Relaxed structures from a DFT study of an O vacancy near the interface of amorphous Al2O3 on amorphous SiO2

They can include metastable forms and reference structures, such as a clean host or a free molecule. Learned potentials proposed many of the starting structures, and made any amorphous part.

A periodic cell (Al52O147Si35, charge +1, net moment 1 μB), relaxed in r2SCAN:
234
Lattice="11 0 0 0 11 0 0 0 24.3453" pbc="T T T"
Al 2.407 8.416 0.016
Al 5.366 1.001 0.124
Al 2.524 2.916 0.118
O 2.893 6.338 0.147
Si 7.166 7.411 0.222
O 4.215 8.693 0.337
O 1.076 1.956 0.365
Si 8.937 5.147 0.39
O 4.088 2.16 0.502
Al 6.035 4.8 0.558
O 2.406 10.287 0.597
Al 0.908 0.218 0.753
Al 10.546 2.808 0.835
O 7.689 4.348 1.129
O 6.098 6.535 1.136
O 9.468 1.543 1.178
Al 9.886 7.75 1.195
O 8.129 8.297 1.229
O 9.588 6.028 1.63
Al 3.869 9.993 1.602
O 5.157 0.19 1.728
O 2.661 3.73 1.742
O 1.873 7.983 1.661
Al 2.403 6.3 1.877
O 5.468 4.103 2.057
Al 4.191 2.957 2.166
O 10.949 3.564 2.385
O 0.635 10.866 2.499
Al 8.526 1.271 2.56
O 10.534 8.526 2.569
Al 7.438 9.098 2.795
Al 1.273 9.189 2.836
O 7.515 10.841 2.767
Al 5.462 6.781 2.857
O 5.825 8.47 2.907
Al 7.16 4.111 2.978
Al 10.344 5.153 2.991
O 1.245 5.55 2.985
O 7.106 2.275 3.098
O 3.721 6.435 3.101
Al 5.945 0.863 3.244
Al 1.546 3.679 3.174
O 3.085 9.857 3.168
O 4.428 1.989 3.618
O 8.786 4.371 3.698
Al 0.332 0.871 3.917
O 1.667 1.995 3.882
O 6.399 5.632 3.885
O 9.613 1.36 3.968
O 8.403 8.41 4.074
O 10.177 6.281 4.315
Al 10.205 8.011 4.304
O 2.794 4.056 4.413
O 0.97 8.602 4.489
Al 3.011 5.768 4.661
Al 3.869 10.293 4.671
O 5.556 10.821 4.657
Al 3.169 2.335 4.972
Al 9.137 5.207 5.337
Al 9.408 2.386 5.401
O 10.889 3.306 5.434
O 0.256 10.917 5.471
O 3.003 0.542 5.606
O 3.563 8.821 5.623
O 4.391 5.731 5.723
Al 6.216 5.967 5.702
Al 7.891 8.226 5.777
Al 1.872 8.365 5.929
O 8.002 6.405 5.98
O 1.959 6.611 5.997
O 8.393 3.669 6.092
O 7.98 10.043 6.11
Al 6.506 0.034 6.194
O 6.102 7.745 6.157
O 9.854 8.35 6.18
Al 9.7 10.438 6.434
O 6.537 1.685 6.532
Al 1.602 0.169 6.599
O 9.479 1.247 6.74
O 3.525 2.98 6.689
O 10.329 5.503 6.716
Al 4.727 8.537 6.9
Al 10.958 3.929 7.041
O 6.078 4.622 6.962
Al 7.064 3.18 7.109
Al 4.32 4.591 7.167
O 5.6 10.017 7.254
O 1.69 9.514 7.357
Al 9.831 6.936 7.595
O 1.266 1.472 7.725
O 1.533 4.263 7.697
Al 1.807 5.98 7.663
Al 2.511 2.848 8.243
O 3.519 5.998 8.176
O 10.13 10.492 8.182
Al 10.484 1.325 8.32
O 10.11 3.126 8.403
O 0.505 6.944 8.462
O 8.798 8.129 8.527
O 4.005 8.785 8.553
O 8.676 5.697 8.682
O 7.261 3.271 8.927
O 4.207 3.762 8.982
Al 2.414 9.371 9.027
Al 5.724 9.641 8.987
Al 8.942 9.725 9.223
Al 8.874 4.046 9.283
O 7.333 10.426 9.317
Al 7.754 7.009 9.379
O 6.247 7.95 9.615
O 5.056 0.152 9.72
O 1.979 2.729 9.948
Al 5.78 3.659 9.873
Al 3.785 5.521 9.911
O 2.416 10.845 10.01
O 10.803 1.04 10.173
O 1.928 5.444 10.25
Al 0.763 6.823 10.232
O 5.625 5.333 10.366
O 1.916 8.201 10.359
Al 6.673 0.658 10.526
Al 1.534 1.247 10.765
O 9.52 9.862 10.842
O 9.402 4.128 10.907
O 8.28 1.227 10.974
O 7.821 6.756 11.112
O 4.067 6.937 11.07
Al 4.021 10.807 11.092
Si 9.637 0.406 11.221
O 5.88 2.45 11.19
Al 5.918 6.997 11.226
O 10.392 7.178 11.174
Al 1.644 3.95 11.323
Si 2.964 7.971 11.669
O 5.831 10.87 11.935
O 3.285 3.905 11.998
O 3.641 9.356 11.974
O 3.156 0.992 12.105
Si 9.111 7.041 12.123
O 0.924 2.374 12.151
Si 8.922 4.288 12.425
O 7.311 4.119 12.557
O 0.857 4.945 12.577
O 10.207 0.616 12.73
Si 6.296 2.915 12.752
O 2.151 7.256 12.847
O 6.078 7.749 12.808
O 9.227 5.729 13.054
O 8.669 8.225 13.124
Si 10.718 2.072 13.221
O 9.553 3.134 13.33
Si 6.179 0.154 13.49
O 6.876 1.618 13.532
Si 3.536 3.836 13.569
Si 1.56 5.93 13.614
Si 3.32 0.808 13.688
O 5.101 3.497 13.701
Si 7.187 8.364 13.804
O 7.022 9.971 14.109
O 4.725 0.319 14.225
O 2.824 5.074 14.319
O 2.906 2.37 14.368
O 2.096 0.138 14.502
O 0.547 6.5 14.714
O 0.244 2.037 14.758
Si 1.625 1.492 15.275
O 7.133 7.7 15.274
Si 10.92 6.613 16.188
O 9.718 5.537 16.414
O 10.374 8.111 16.523
O 1.775 1.381 16.826
Si 6.876 7.898 16.855
O 1.11 6.291 17.223
O 5.362 7.428 17.177
O 7.156 9.473 17.274
O 8.063 1.303 17.56
O 1.731 3.781 17.643
O 7.746 6.78 17.645
Si 8.79 5.554 17.753
O 8.109 4.074 17.923
O 3.128 8.364 17.927
Si 10.184 8.774 18.029
O 9.52 10.261 17.958
Si 7.97 10.705 18.031
Si 1.854 2.279 18.184
Si 1.87 5.293 18.211
O 3.425 5.744 18.19
Si 4.199 7.184 18.247
Si 7.949 2.596 18.591
O 0.643 8.985 18.657
O 3.293 2.021 18.863
O 9.758 5.994 18.98
Si 2.174 9.014 19.055
O 0.73 1.777 19.235
O 6.485 2.347 19.273
O 2.59 10.543 19.264
O 7.287 10.831 19.511
O 1.154 5.274 19.673
O 9.033 2.518 19.823
O 4.747 7.286 19.785
Si 3.321 0.797 19.938
O 4.826 0.408 20.22
Si 6.324 0.979 20.155
Si 10.707 5.744 20.273
O 2.392 8.128 20.387
Si 0.788 1.39 20.835
Si 3.733 7.513 21.04
O 9.808 4.722 21.126
O 2.381 1.254 21.202
Si 9.561 3.159 21.232
O 0.005 0.06 21.276
O 0.011 6.9 21.321
O 0.018 2.557 21.632
O 6.625 1.314 21.674
O 3.437 6.174 21.878
O 4.374 8.609 22.032
O 9.893 8.979 22.161
O 8.499 2.905 22.419
Si 10.124 10.521 22.548
Si 0.024 7.887 22.59
O 8.727 0.299 22.723
Si 7.716 1.546 22.824
O 1.528 8.39 22.901
O 2.513 4.059 23.21
Si 3.462 5.351 23.266
Si 5.092 9.149 23.339
O 5.134 10.722 23.363
O 6.516 8.387 23.501
O 4.985 4.884 23.584
O 8.04 6.223 23.855
O 10.527 7.321 24.024
O 10.856 10.516 23.97
O 6.89 1.747 24.195
O 10.041 4.162 24.196

A periodic cell (Al52O147Si35, charge +2), relaxed in HSE06:
234
Lattice="11 0 0 0 11 0 0 0 24.3453" pbc="T T T"
Al 2.416 8.472 0.034
Al 5.396 1.076 0.097
Al 2.517 2.942 0.133
O 2.927 6.372 0.17
O 1.053 1.993 0.348
Si 7.156 7.425 0.273
O 4.216 8.784 0.339
Si 8.926 5.172 0.424
O 4.077 2.178 0.5
Al 6.043 4.809 0.604
O 2.377 10.336 0.585
Al 0.871 0.26 0.759
Al 10.53 2.843 0.851
O 9.457 1.576 1.196
O 7.694 4.385 1.18
O 6.079 6.55 1.165
Al 9.855 7.805 1.242
O 8.104 8.307 1.287
O 9.637 6.06 1.614
Al 3.851 10.094 1.587
O 5.182 0.248 1.7
O 2.662 3.736 1.75
O 1.87 8.02 1.661
Al 2.414 6.345 1.895
O 5.473 4.098 2.085
Al 4.186 2.965 2.175
O 10.954 3.601 2.384
O 0.631 10.902 2.502
Al 8.531 1.29 2.584
O 10.536 8.57 2.594
Al 7.424 9.125 2.841
Al 1.274 9.227 2.844
O 7.511 10.866 2.776
Al 5.464 6.801 2.893
O 5.827 8.482 2.949
Al 7.163 4.13 3.013
Al 10.359 5.185 2.999
O 1.257 5.574 2.983
O 7.114 2.295 3.114
O 3.724 6.461 3.116
Al 1.551 3.705 3.178
O 3.088 9.913 3.152
Al 5.948 0.891 3.251
O 4.422 1.992 3.619
O 8.797 4.405 3.702
Al 0.334 0.901 3.93
O 1.665 2.023 3.883
O 6.404 5.643 3.903
O 9.617 1.38 3.979
O 8.413 8.437 4.093
O 10.183 6.311 4.316
Al 10.214 8.041 4.324
O 2.804 4.073 4.41
O 0.984 8.629 4.491
Al 3.024 5.782 4.668
Al 3.87 10.324 4.665
O 5.559 10.842 4.655
Al 3.164 2.351 4.971
Al 9.145 5.228 5.337
Al 9.407 2.404 5.409
O 10.887 3.316 5.436
O 0.253 10.934 5.47
O 2.995 0.561 5.6
O 3.573 8.846 5.609
O 4.401 5.748 5.725
Al 6.224 5.983 5.717
Al 7.901 8.242 5.793
Al 1.888 8.382 5.924
O 8.013 6.423 5.992
O 1.971 6.63 5.989
O 8.397 3.689 6.092
O 7.981 10.056 6.119
Al 6.51 0.048 6.193
O 6.114 7.758 6.167
O 9.862 8.369 6.183
Al 9.699 10.455 6.43
O 6.549 1.699 6.511
Al 1.599 0.179 6.596
O 9.476 1.26 6.739
O 3.522 2.995 6.683
O 10.343 5.516 6.706
Al 4.735 8.559 6.883
Al 10.949 3.936 7.041
O 6.076 4.63 6.958
Al 7.062 3.191 7.098
Al 4.32 4.6 7.159
O 5.599 10.037 7.251
O 1.7 9.527 7.35
Al 1.799 5.982 7.643
Al 9.833 6.941 7.585
O 1.263 1.479 7.722
O 1.524 4.268 7.691
Al 2.507 2.859 8.226
O 3.508 5.993 8.159
O 10.123 10.505 8.173
Al 10.479 1.335 8.307
O 10.103 3.133 8.402
O 0.507 6.945 8.453
O 8.8 8.132 8.511
O 4.01 8.788 8.535
O 8.683 5.703 8.668
O 7.249 3.276 8.914
O 4.204 3.766 8.976
Al 2.422 9.372 9.014
Al 5.723 9.634 8.978
Al 8.94 9.726 9.204
Al 8.856 4.052 9.264
O 7.327 10.409 9.323
Al 7.759 7.013 9.356
O 6.246 7.936 9.588
O 5.058 0.134 9.731
O 1.984 2.721 9.932
Al 5.774 3.652 9.867
Al 3.784 5.517 9.882
O 2.415 10.841 10.007
O 10.79 1.038 10.157
O 1.934 5.44 10.239
Al 0.767 6.818 10.216
O 1.916 8.2 10.344
O 5.617 5.324 10.357
Al 6.667 0.632 10.533
Al 1.518 1.24 10.732
O 9.526 9.851 10.82
O 9.333 4.124 10.898
O 8.269 1.203 10.974
O 4.065 6.936 11.037
O 7.821 6.754 11.088
Al 4.01 10.798 11.089
Si 9.631 0.392 11.2
O 5.882 2.449 11.194
Al 5.912 6.985 11.181
O 10.401 7.16 11.172
Al 1.654 3.936 11.292
Si 2.968 7.965 11.642
O 5.819 10.863 11.946
O 3.276 3.886 11.998
O 3.632 9.347 11.969
O 3.157 0.975 12.115
O 0.916 2.365 12.119
Si 9.107 7.027 12.097
Si 8.884 4.281 12.415
O 0.85 4.928 12.535
O 7.284 4.109 12.61
O 10.201 0.607 12.706
Si 6.276 2.896 12.761
O 2.167 7.238 12.825
O 6.061 7.743 12.758
O 9.205 5.721 13.04
O 8.658 8.209 13.104
Si 10.703 2.068 13.175
O 9.544 3.132 13.305
Si 6.161 0.134 13.498
O 6.85 1.599 13.551
Si 3.517 3.807 13.562
Si 1.567 5.907 13.551
Si 3.314 0.772 13.689
O 5.075 3.467 13.715
Si 7.166 8.346 13.747
O 6.996 9.936 14.111
O 4.712 0.286 14.244
O 2.792 5.046 14.305
O 2.887 2.343 14.363
O 2.082 0.116 14.503
O 0.511 6.49 14.628
O 0.222 2.032 14.714
Si 1.597 1.486 15.227
O 7.091 7.622 15.201
Si 0.001 6.522 16.122
O 9.88 5.378 16.483
O 10.32 7.929 16.615
O 1.685 1.41 16.785
Si 6.833 7.806 16.764
O 1.26 6.284 17.078
O 5.343 7.375 17.173
O 7.16 9.347 17.221
O 7.711 6.615 17.508
Si 8.79 5.465 17.649
O 8.377 0.946 17.704
O 1.811 3.811 17.659
O 8.308 3.944 17.958
O 3.173 8.415 18.02
Si 1.859 2.286 18.13
Si 1.923 5.327 18.173
Si 10.243 8.262 18.195
Si 7.973 10.39 18.194
O 3.457 5.78 18.287
Si 4.232 7.213 18.308
Si 8.095 2.37 18.548
O 9.273 9.474 18.545
O 3.29 1.914 18.755
O 0.643 8.635 18.821
O 9.83 6.666 18.864
O 6.556 2.166 19.032
O 0.731 1.87 19.203
Si 2.176 8.953 19.171
O 2.412 10.514 19.407
O 1.052 5.425 19.547
O 7.123 10.648 19.543
O 9.072 2.361 19.831
O 4.839 7.314 19.817
Si 3.249 0.794 19.93
Si 6.267 0.924 20.076
O 4.755 0.409 20.21
Si 10.678 5.948 20.201
O 9.584 4.819 20.542
O 2.469 8.063 20.468
Si 0.795 1.633 20.829
Si 9.542 3.292 21.081
Si 3.844 7.506 21.096
O 2.383 1.432 21.163
O 10.987 0.369 21.358
O 6.641 1.434 21.524
O 0.069 2.922 21.485
O 10.924 6.861 21.451
O 3.547 6.168 21.914
O 10.011 9.141 22.007
O 4.441 8.644 22.052
O 8.507 3.046 22.284
Si 10.114 10.665 22.538
Si 0.007 8.006 22.616
O 8.697 0.42 22.684
Si 7.699 1.685 22.705
O 1.532 8.402 22.924
O 2.519 4.098 23.234
Si 3.497 5.363 23.315
O 5.214 10.775 23.345
Si 5.135 9.205 23.366
O 6.536 8.415 23.548
O 5.003 4.867 23.628
O 8.025 6.241 23.893
O 10.409 7.522 24.017
O 10.811 10.576 23.966
O 6.853 1.913 24.053
O 10 4.178 24.191

A periodic cell (Al52O147Si35, charge +1, net moment 1 μB), relaxed in HSE06:
234
Lattice="11 0 0 0 11 0 0 0 24.3453" pbc="T T T"
Al 5.376 1.016 0.122
Al 2.514 2.916 0.149
Al 2.388 8.446 0.063
O 2.881 6.352 0.208
Si 7.126 7.422 0.262
O 1.052 1.962 0.366
Si 8.889 5.154 0.416
O 4.19 8.733 0.354
O 4.093 2.171 0.503
Al 5.99 4.832 0.593
O 2.381 10.313 0.614
Al 0.876 0.232 0.789
Al 10.521 2.812 0.857
O 7.641 4.364 1.147
O 9.462 1.53 1.199
O 6.064 6.553 1.185
Al 9.847 7.775 1.228
O 8.09 8.31 1.26
O 9.576 6.041 1.623
Al 3.841 10.036 1.617
O 5.152 0.208 1.728
O 1.869 8.009 1.701
O 2.649 3.693 1.771
Al 2.394 6.332 1.941
O 5.437 4.111 2.08
Al 4.18 2.944 2.187
O 10.929 3.552 2.401
O 0.623 10.868 2.528
Al 8.514 1.264 2.579
O 10.521 8.529 2.601
Al 7.413 9.096 2.844
O 7.496 10.838 2.789
O 1.204 5.537 2.949
Al 5.443 6.779 2.929
Al 1.258 9.197 2.884
Al 7.133 4.111 2.999
Al 10.329 5.153 2.985
O 5.807 8.464 2.96
O 7.09 2.272 3.094
Al 1.53 3.687 3.193
O 3.697 6.439 3.185
O 3.075 9.881 3.183
Al 5.933 0.864 3.265
O 4.42 1.986 3.637
O 8.764 4.389 3.678
Al 0.323 0.884 3.941
O 1.66 2.001 3.896
O 6.369 5.607 3.934
O 9.598 1.347 3.98
O 8.39 8.382 4.092
O 10.171 6.261 4.324
Al 10.197 7.989 4.331
O 2.774 4.065 4.435
O 0.976 8.552 4.516
Al 3.866 10.288 4.691
O 5.55 10.832 4.683
Al 3.045 5.749 4.769
Al 3.153 2.334 4.992
Al 9.129 5.177 5.335
Al 9.403 2.351 5.424
O 10.876 3.274 5.431
O 0.246 10.892 5.464
O 2.988 0.53 5.606
O 3.561 8.799 5.613
O 4.408 5.701 5.826
Al 6.223 5.926 5.765
Al 7.893 8.2 5.802
O 8.008 6.375 6.019
Al 1.877 8.323 5.962
O 8.37 3.634 6.054
O 1.997 6.581 6.101
O 7.971 10.021 6.117
Al 6.503 0.016 6.229
O 6.11 7.714 6.16
O 9.84 8.333 6.18
Al 9.693 10.406 6.435
Al 1.593 0.139 6.592
O 6.558 1.653 6.61
O 9.482 1.21 6.747
O 3.514 2.954 6.698
O 10.301 5.454 6.716
Al 4.731 8.508 6.88
Al 10.965 3.897 7.034
O 6.093 4.578 7.026
Al 7.107 3.154 7.151
Al 4.331 4.535 7.264
O 5.591 9.981 7.259
O 1.692 9.498 7.35
Al 9.807 6.88 7.601
O 1.263 1.43 7.722
O 1.527 4.212 7.702
Al 1.83 5.925 7.794
O 10.109 10.454 8.18
Al 10.494 1.283 8.325
Al 2.502 2.793 8.258
O 3.52 5.849 8.326
O 10.117 3.078 8.384
O 0.464 6.926 8.449
O 8.744 8.084 8.496
O 3.997 8.718 8.517
O 8.722 5.666 8.755
O 7.347 3.273 8.958
O 4.233 3.607 8.995
Al 2.43 9.352 9.006
Al 5.692 9.572 8.996
Al 8.906 9.678 9.194
Al 8.967 4.017 9.344
O 7.297 10.36 9.318
Al 7.743 6.966 9.404
O 6.221 7.884 9.627
O 5.03 0.073 9.727
Al 5.823 3.619 9.837
O 1.921 2.679 9.96
O 2.412 10.813 9.988
Al 3.711 5.297 10.108
O 10.807 0.989 10.176
O 1.762 5.408 10.209
Al 0.688 6.833 10.221
O 1.902 8.168 10.29
O 5.615 5.255 10.4
Al 6.639 0.606 10.51
Al 1.546 1.185 10.806
O 9.491 9.813 10.807
O 8.263 1.178 10.918
O 9.734 4.095 10.907
O 5.907 2.381 11.117
O 7.789 6.708 11.136
O 4.011 6.822 11.111
Al 4 10.778 11.118
Si 9.614 0.355 11.174
Al 5.863 6.93 11.215
O 10.338 7.201 11.184
Al 1.527 3.909 11.285
Si 2.936 7.93 11.597
O 3.315 4.085 11.718
O 3.681 9.269 11.885
O 5.776 10.894 11.947
O 3.048 0.897 12.115
Si 9.068 7.027 12.135
O 0.916 2.286 12.213
O 7.562 3.96 12.294
Si 9.147 4.248 12.402
Si 6.413 2.923 12.616
O 0.898 4.87 12.629
O 10.13 0.546 12.697
O 2.006 7.31 12.743
O 6.031 7.723 12.785
O 9.266 5.71 13.049
O 8.605 8.2 13.146
Si 10.72 1.933 13.273
Si 3.683 3.963 13.308
O 9.712 3.147 13.422
O 5.281 3.79 13.379
Si 6.09 0.206 13.497
O 6.844 1.65 13.521
Si 1.649 5.93 13.54
Si 3.251 1.046 13.726
Si 7.103 8.382 13.773
O 3.083 2.62 14.047
O 3.052 5.248 14.072
O 6.922 9.988 14.09
O 4.655 0.437 14.216
O 2.154 0.152 14.556
O 0.689 6.421 14.726
O 0.03 1.591 14.845
O 7.052 7.744 15.264
Si 1.056 0.653 15.595
Si 0.016 6.643 16.135
O 10.548 8.237 16.259
O 9.737 5.705 16.415
Si 6.855 7.979 16.836
O 1.62 1.275 16.92
O 7.135 9.577 17.199
O 1.117 6.389 17.268
O 5.386 7.457 17.255
Si 10.737 9.439 17.271
O 8.127 1.399 17.495
O 1.679 3.814 17.61
O 7.803 6.945 17.642
Si 8.835 5.718 17.773
O 9.507 10.279 17.763
O 8.206 4.206 17.947
O 3.174 8.418 17.942
Si 7.959 10.798 17.921
Si 1.812 2.312 18.152
Si 1.855 5.316 18.205
O 3.408 5.772 18.185
Si 4.199 7.197 18.284
Si 8.02 2.696 18.547
O 0.728 9.17 18.459
O 3.282 2.073 18.764
O 9.794 6.234 18.976
Si 2.235 9.095 19.053
O 6.555 2.434 19.217
O 0.744 1.845 19.271
O 2.628 10.605 19.325
O 7.346 10.911 19.418
O 1.123 5.301 19.655
O 9.088 2.535 19.773
O 4.675 7.288 19.839
Si 3.362 0.911 19.897
O 4.876 0.52 20.1
Si 6.383 1.057 20.08
Si 10.696 5.822 20.263
O 2.328 8.175 20.367
Si 0.854 1.518 20.874
O 9.725 4.779 21
Si 3.653 7.543 21.084
O 2.464 1.411 21.171
Si 9.569 3.215 21.185
O 0.123 0.18 21.36
O 0.028 6.883 21.39
O 6.669 1.312 21.608
O 0.047 2.693 21.614
O 3.358 6.214 21.928
O 4.324 8.645 22.045
O 9.983 9.054 22.07
O 8.501 2.929 22.351
Si 0.029 7.931 22.611
Si 10.178 10.573 22.552
O 8.775 0.345 22.682
Si 7.736 1.566 22.777
O 1.543 8.384 22.932
O 2.5 4.078 23.256
Si 3.428 5.38 23.316
Si 5.063 9.168 23.354
O 5.137 10.738 23.359
O 6.471 8.379 23.523
O 4.962 4.934 23.601
O 7.999 6.239 23.889
O 10.463 7.431 24.031
O 10.842 10.511 23.999
O 6.894 1.754 24.131
O 9.977 4.154 24.218

A periodic cell (Al52O147Si35), relaxed in HSE06:
234
Lattice="11 0 0 0 11 0 0 0 24.3453" pbc="T T T"
Al 5.39 1.04 0.107
Al 2.512 2.935 0.138
Al 2.393 8.457 0.066
O 2.878 6.38 0.213
Si 7.113 7.435 0.259
O 1.052 1.98 0.374
Si 8.88 5.167 0.416
O 4.193 8.754 0.364
O 4.095 2.187 0.49
Al 5.978 4.847 0.585
O 2.384 10.335 0.618
Al 0.878 0.247 0.788
Al 10.514 2.819 0.86
O 7.629 4.377 1.144
O 9.459 1.537 1.213
O 6.056 6.565 1.192
Al 9.838 7.791 1.23
O 8.076 8.324 1.261
O 9.562 6.056 1.626
Al 3.84 10.062 1.614
O 5.155 0.235 1.726
O 1.866 8.027 1.707
O 2.648 3.696 1.772
Al 2.389 6.35 1.944
O 5.43 4.117 2.072
Al 4.179 2.943 2.178
O 10.92 3.555 2.409
O 0.618 10.875 2.53
Al 8.508 1.268 2.588
O 10.513 8.535 2.611
O 7.491 10.841 2.803
O 1.193 5.544 2.932
Al 5.434 6.783 2.936
Al 7.407 9.097 2.853
Al 1.254 9.206 2.89
Al 7.125 4.117 2.993
Al 10.321 5.161 2.979
O 5.803 8.467 2.978
O 7.082 2.279 3.093
Al 1.526 3.694 3.186
O 3.688 6.444 3.198
O 3.077 9.893 3.182
Al 5.925 0.872 3.273
O 4.412 1.997 3.64
O 8.754 4.401 3.672
Al 0.316 0.888 3.946
O 1.654 2.005 3.891
O 6.356 5.604 3.937
O 9.589 1.343 3.991
O 8.385 8.371 4.096
O 10.174 6.255 4.332
Al 10.195 7.984 4.337
O 2.753 4.072 4.442
O 0.979 8.543 4.52
Al 3.86 10.284 4.696
O 5.541 10.837 4.69
Al 3.039 5.75 4.787
Al 3.138 2.336 4.994
Al 9.125 5.166 5.336
Al 9.399 2.329 5.447
O 10.872 3.245 5.45
O 0.238 10.885 5.465
O 2.975 0.525 5.604
O 3.556 8.791 5.613
O 4.403 5.693 5.841
Al 6.217 5.914 5.771
Al 7.89 8.187 5.809
O 8.361 3.62 6.048
O 8.002 6.361 6.02
Al 1.872 8.313 5.973
O 1.995 6.573 6.127
O 7.962 10.008 6.12
Al 6.496 0.005 6.241
O 6.105 7.703 6.162
O 9.835 8.327 6.182
Al 9.686 10.387 6.445
Al 1.584 0.129 6.597
O 6.558 1.642 6.618
O 3.502 2.943 6.698
O 10.291 5.434 6.72
O 9.47 1.188 6.765
Al 4.725 8.495 6.881
Al 10.96 3.88 7.049
O 6.088 4.562 7.026
Al 7.107 3.143 7.161
Al 4.326 4.514 7.278
O 5.58 9.968 7.266
O 1.687 9.488 7.355
Al 9.799 6.851 7.623
O 1.254 1.417 7.725
O 1.523 4.193 7.712
Al 1.829 5.905 7.83
O 10.102 10.429 8.187
Al 10.492 1.262 8.347
Al 2.496 2.771 8.276
O 3.52 5.816 8.347
O 10.106 3.06 8.391
O 0.45 6.902 8.466
O 8.729 8.062 8.497
O 3.986 8.694 8.512
O 8.719 5.645 8.767
O 7.345 3.261 8.964
O 4.231 3.564 8.994
Al 2.424 9.337 9.019
Al 5.677 9.547 9.009
Al 8.896 9.657 9.203
O 7.283 10.331 9.324
Al 8.966 3.995 9.368
Al 7.734 6.944 9.419
O 6.209 7.856 9.636
O 5.015 0.046 9.737
Al 5.816 3.589 9.847
O 1.906 2.649 9.973
O 2.4 10.796 9.993
Al 3.696 5.256 10.138
O 10.8 0.967 10.182
O 1.746 5.378 10.205
Al 0.677 6.806 10.245
O 1.895 8.14 10.289
O 5.604 5.221 10.408
Al 6.626 0.578 10.525
Al 1.54 1.16 10.849
O 9.483 9.794 10.81
O 8.254 1.151 10.91
O 9.751 4.066 10.92
O 5.9 2.35 11.118
O 7.772 6.67 11.145
O 4.001 6.787 11.118
Al 3.987 10.763 11.14
Si 9.607 0.337 11.186
Al 5.852 6.897 11.232
O 10.312 7.172 11.184
Al 1.5 3.875 11.305
Si 2.929 7.9 11.6
O 3.301 4.057 11.709
O 3.692 9.231 11.864
O 5.753 10.877 11.957
O 3.006 0.845 12.145
O 0.899 2.262 12.235
Si 9.051 6.989 12.15
O 7.579 3.903 12.284
Si 9.164 4.199 12.424
Si 6.409 2.893 12.621
O 0.889 4.861 12.633
O 10.123 0.519 12.699
O 1.99 7.283 12.734
O 6.021 7.687 12.8
O 9.254 5.672 13.057
O 8.587 8.17 13.146
Si 10.731 1.877 13.342
Si 3.678 3.928 13.304
O 9.722 3.106 13.445
O 5.283 3.788 13.355
Si 6.052 0.181 13.517
O 6.813 1.622 13.534
Si 1.646 5.908 13.559
Si 3.184 0.994 13.779
Si 7.092 8.356 13.791
O 3.09 2.592 14.035
O 3.062 5.226 14.054
O 6.901 9.963 14.083
O 4.618 0.397 14.226
O 2.105 0.105 14.586
O 0.718 6.394 14.755
O 0.023 1.497 14.877
O 7.054 7.734 15.282
Si 0.967 0.47 15.71
Si 0.043 6.747 16.151
O 10.635 8.322 16.18
O 9.761 5.794 16.42
O 1.697 1.368 16.827
Si 6.878 8.01 16.857
Si 10.903 9.695 17.012
O 7.143 9.608 17.19
O 1.13 6.444 17.293
O 5.408 7.484 17.275
O 8.157 1.437 17.464
O 1.694 3.86 17.623
O 7.809 6.972 17.672
O 9.547 10.298 17.655
Si 8.862 5.761 17.769
O 8.239 4.239 17.919
O 3.194 8.451 17.924
Si 8.042 10.813 17.879
Si 1.848 2.33 18.088
Si 1.867 5.357 18.209
O 3.426 5.806 18.196
Si 4.206 7.237 18.287
O 0.75 9.275 18.331
Si 8.058 2.724 18.511
O 3.315 2.111 18.74
O 9.801 6.239 19
Si 2.201 9.141 18.985
O 0.786 1.846 19.229
O 6.6 2.469 19.203
O 2.673 10.624 19.316
O 7.416 10.946 19.385
O 9.128 2.572 19.744
O 1.15 5.339 19.673
Si 3.399 0.938 19.855
O 4.659 7.336 19.854
Si 6.429 1.073 20.034
O 4.918 0.55 20.056
Si 10.717 5.843 20.268
O 2.29 8.221 20.325
Si 0.892 1.524 20.825
O 9.765 4.795 21.03
O 2.5 1.43 21.143
Si 3.601 7.596 21.062
Si 9.606 3.227 21.16
O 0.156 0.194 21.349
O 0.034 6.898 21.41
O 6.695 1.313 21.577
O 0.08 2.692 21.583
O 3.325 6.263 21.927
O 4.275 8.679 22.056
O 9.986 9.078 22.075
O 8.533 2.938 22.329
Si 10.202 10.601 22.533
Si 0.027 7.954 22.613
O 8.797 0.366 22.682
Si 7.752 1.583 22.744
O 1.54 8.408 22.943
O 2.491 4.111 23.262
Si 3.415 5.418 23.303
Si 5.049 9.183 23.346
O 5.148 10.751 23.364
O 6.452 8.379 23.515
O 4.95 4.971 23.595
O 7.99 6.252 23.891
O 10.457 7.454 24.038
O 10.854 10.538 23.99
O 6.901 1.78 24.1
O 9.971 4.165 24.231
